Relaxed surfaces of SbLi2Pt (F-43m)

Miller indices refer to the conventional cell with roughly a = 6.3 Å. A slab's termination, or an adsorbate's site, needn't be the most stable one. Unless it was free, the lattice is the bulk crystal's, which may come from another functional.

A (111) slab (8 Li, 4 Pt and 4 Sb atoms), relaxed in r2SCAN+rVV10 with the first 6 atoms held:
16
Lattice="4.4444 0 0 -2.2222 3.849 0 0 0 27.8883" pbc="T T F"
Pt 0 0 11.676
Sb 0 2.566 12.583
Li 2.222 1.283 13.491
Li 0 0 14.398
Pt 0 2.566 15.305
Sb 2.222 1.283 16.212
Li 0 2.566 7.26
Pt 2.222 1.283 8.381
Sb 0 0 8.806
Li 0 2.566 9.884
Li 2.222 1.283 10.902
Li 0 0 17.055
Li 0 2.566 18.029
Pt 2.222 1.283 18.974
Sb 0 0 19.747
Li 0 2.566 20.712

A (110) slab (14 Li, 7 Pt and 7 Sb atoms), relaxed in r2SCAN+rVV10:
28
Lattice="4.4444 0 0 0 6.2854 0 0 0 27.6133" pbc="T T F"
Sb 0 0.105 6.924
Li 0 2.986 7.093
Li 2.222 4.877 7.191
Pt 2.222 1.413 7.495
Pt 0 4.758 9.162
Li 0 1.496 9.295
Sb 2.222 3.199 9.381
Li 2.222 6.217 9.517
Li 0 3.168 11.526
Sb 0 0.001 11.561
Pt 2.222 1.601 11.601
Li 2.222 4.72 11.684
Li 2.222 0.032 13.807
Li 0 1.576 13.807
Sb 2.222 3.141 13.807
Pt 0 4.741 13.807
Li 2.222 4.72 15.93
Pt 2.222 1.601 16.012
Sb 0 0.001 16.052
Li 0 3.168 16.087
Li 2.222 6.217 18.096
Sb 2.222 3.199 18.232
Li 0 1.496 18.319
Pt 0 4.758 18.451
Pt 2.222 1.413 20.119
Li 2.222 4.877 20.423
Li 0 2.986 20.521
Sb 0 0.105 20.69

A (331) slab (16 Li, 8 Pt and 8 Sb atoms), relaxed in r2SCAN+rVV10 with the first 12 atoms held:
32
Lattice="4.4444 0 0 2.2222 9.6864 0 0 0 25.4552" pbc="T T F"
Sb 4.444 7.137 10.745
Li 2.222 5.608 11.105
Li 4.444 4.078 11.466
Pt 2.222 2.549 11.826
Sb 4.444 1.02 12.187
Li 4.444 9.177 12.547
Li 2.222 7.647 12.908
Pt 4.444 6.118 13.268
Sb 2.222 4.588 13.629
Li 4.444 3.059 13.989
Li 2.222 1.529 14.35
Pt 0 0 14.71
Li 4.441 2.935 7.221
Sb 2.219 9.668 7.688
Pt 2.219 1.341 7.846
Li 4.442 8.247 8.239
Li 2.219 6.481 8.605
Sb 2.22 3.588 9.148
Pt 4.441 5.014 9.198
Li 4.441 1.947 9.64
Li 2.219 0.455 10.169
Pt 2.221 8.648 10.283
Sb 4.445 8.206 15.061
Li 2.223 6.571 15.425
Li 4.446 4.969 15.7
Pt 2.226 3.569 16.291
Sb 4.448 2.055 16.487
Li 2.225 0.62 16.99
Li 2.224 8.482 17.212
Pt 4.446 6.907 17.301
Sb 2.224 5.714 18.018
Li 4.446 4.125 18.293

A (221) slab (20 Li, 10 Pt and 10 Sb atoms), relaxed in r2SCAN+rVV10 with the first 16 atoms held:
40
Lattice="4.4444 0 0 0 13.3333 0 0 0 25.2794" pbc="T T F"
Li 2.222 5.926 10.806
Pt 0 12.593 10.806
Li 0 4.444 11.33
Sb 2.222 11.111 11.33
Pt 2.222 2.963 11.854
Li 0 9.63 11.854
Sb 0 1.481 12.378
Li 2.222 8.148 12.378
Li 2.222 0 12.902
Pt 0 6.667 12.902
Sb 2.222 5.185 13.425
Li 0 11.852 13.425
Li 0 3.704 13.949
Pt 2.222 10.37 13.949
Li 2.222 2.222 14.473
Sb 0 8.889 14.473
Li 0 2.787 7.271
Pt 2.222 1.291 8.064
Sb 0 13.244 8.092
Li 2.222 6.624 8.268
Li 2.222 11.858 8.662
Pt 0 5.068 8.982
Sb 2.222 3.686 9.104
Li 0 10.264 9.289
Li 0 2.132 9.751
Pt 2.222 8.864 10.011
Sb 0 7.456 10.063
Li 2.222 0.682 10.448
Pt 0 0.733 15.003
Li 2.222 7.334 15.008
Li 0 5.793 15.412
Sb 2.222 12.606 15.488
Pt 2.222 4.487 16.139
Li 0 11.202 16.072
Sb 0 2.973 16.48
Li 2.222 9.437 16.574
Pt 0 7.865 16.839
Li 2.222 1.5 17.112
Sb 2.222 6.775 17.682
Li 0 5.211 18.052
